Relaxed structures: P4/mmm TaRu(101) on Fm-3m HfN(100)

3 cells of TaRu(101) on 4 of HfN(100), with [10-1] along [001]; the film is strained by −0.7% and −1.1% in the plane and +1.1% along its normal. The learned potential PET-MAD placed the film on the substrate, for up to three pairs of terminations. DFT then relaxed up to 6 Å on each side of the interface, with the rest of the substrate held and the rest of the film rigid, and the same atoms of each slab alone.

The interface (24 Hf, 24 N, 18 Ru and 18 Ta atoms), relaxed in r2SCAN+rVV10:
84
Lattice="3.192 3.192 0 -6.3839 6.3839 0 0 0 40.32" pbc="T T F"
N -3.185 3.192 7.378
N 0.007 3.192 7.378
N -6.377 6.384 7.378
N -3.185 6.384 7.378
Hf -1.591 1.596 7.579
Hf -4.783 4.788 7.579
Hf -1.591 4.788 7.579
Hf -4.783 7.98 7.579
N -1.592 1.595 9.717
Hf -3.19 3.191 9.738
Hf 0.002 3.191 9.738
N -4.784 4.787 9.717
N -1.592 4.787 9.717
Hf -6.382 6.383 9.738
Hf -3.19 6.383 9.738
N -4.784 7.979 9.717
N 0 0 11.99
Hf -1.596 1.596 11.99
Hf 1.596 1.596 11.99
N -3.192 3.192 11.99
N 0 3.192 11.99
Hf -4.788 4.788 11.99
Hf -1.596 4.788 11.99
N -3.192 6.384 11.99
N -1.598 1.601 14.2
N 1.596 1.597 14.241
Hf -3.192 3.193 14.23
N -4.784 4.787 14.2
N -1.596 4.788 14.213
Hf 0 0.001 14.257
Hf 0.006 3.189 14.258
Hf -3.196 6.39 14.258
Hf -1.614 1.616 16.493
Hf 1.597 1.598 16.545
N -3.19 3.195 16.527
Hf -4.769 4.771 16.493
Hf -1.594 4.791 16.539
N 0.002 0.003 16.619
N 0 3.194 16.57
N -3.191 6.385 16.57
N -1.625 1.629 18.603
N -4.756 4.76 18.603
N -1.594 4.791 18.723
N 1.598 1.598 18.835
Hf 0.002 3.191 18.847
Hf -3.193 6.386 18.847
Hf 0.003 0.004 18.978
Hf -3.189 3.195 19.246
Ta -4.777 7.987 21.18
Ru -1.07 1.076 21.531
Ru -5.302 5.308 21.529
Ta -0.541 3.774 21.653
Ta -2.604 5.836 21.651
Ru -3.178 3.2 21.835
Ru 0.565 2.639 23.649
Ru -3.739 6.943 23.648
Ta -6.353 6.409 23.688
Ru -1.578 4.801 23.873
Ta -2.041 2.136 23.966
Ta -4.243 4.338 23.965
Ta -4.41 8.351 25.973
Ta -0.182 4.05 26.078
Ta -2.328 6.196 26.078
Ru -0.656 1.436 26.272
Ru -2.819 3.558 26.292
Ru -4.941 5.721 26.272
Ta -1.719 2.531 28.412
Ru 0.941 3.063 28.412
Ta -3.847 4.659 28.412
Ru -1.187 5.191 28.412
Ta -5.975 6.787 28.412
Ru -3.315 7.319 28.412
Ru -0.605 1.516 30.707
Ru -2.733 3.644 30.707
Ta -0.076 4.172 30.703
Ru -4.861 5.772 30.707
Ta -2.204 6.3 30.703
Ta -4.332 8.428 30.703
Ru 0.994 3.119 32.761
Ru -1.134 5.247 32.761
Ru -3.262 7.375 32.761
Ta -1.667 2.581 32.994
Ta -3.795 4.709 32.994
Ta -5.923 6.837 32.994

The strained slab of P4/mmm TaRu(101) alone (18 Ru and 18 Ta atoms), relaxed in r2SCAN+rVV10:
36
Lattice="3.192 3.192 0 -6.3839 6.3839 0 0 0 25.6" pbc="T T F"
Ta -0.461 3.792 7.073
Ta -2.588 5.92 7.073
Ta -4.716 8.048 7.073
Ru -1.001 1.123 7.286
Ru -3.129 3.25 7.286
Ru -5.257 5.378 7.286
Ru 0.584 2.708 9.272
Ru -1.544 4.836 9.272
Ru -3.672 6.964 9.272
Ta -2.05 2.202 9.4
Ta -4.178 4.33 9.401
Ta -6.306 6.458 9.4
Ta -0.135 4.117 11.602
Ta -2.264 6.244 11.602
Ta -4.391 8.373 11.602
Ru -0.629 1.494 11.814
Ru -2.757 3.622 11.814
Ru -4.885 5.75 11.814
Ta -1.658 2.594 13.956
Ru 1.002 3.126 13.956
Ta -3.786 4.722 13.956
Ru -1.126 5.254 13.956
Ta -5.914 6.85 13.956
Ru -3.254 7.382 13.956
Ta -0.015 4.235 16.247
Ta -2.143 6.363 16.247
Ta -4.271 8.491 16.247
Ru -0.544 1.579 16.251
Ru -2.672 3.707 16.251
Ru -4.8 5.835 16.251
Ru 1.054 3.182 18.306
Ru -1.074 5.31 18.306
Ru -3.202 7.438 18.306
Ta -1.607 2.644 18.538
Ta -3.735 4.772 18.538
Ta -5.863 6.9 18.538
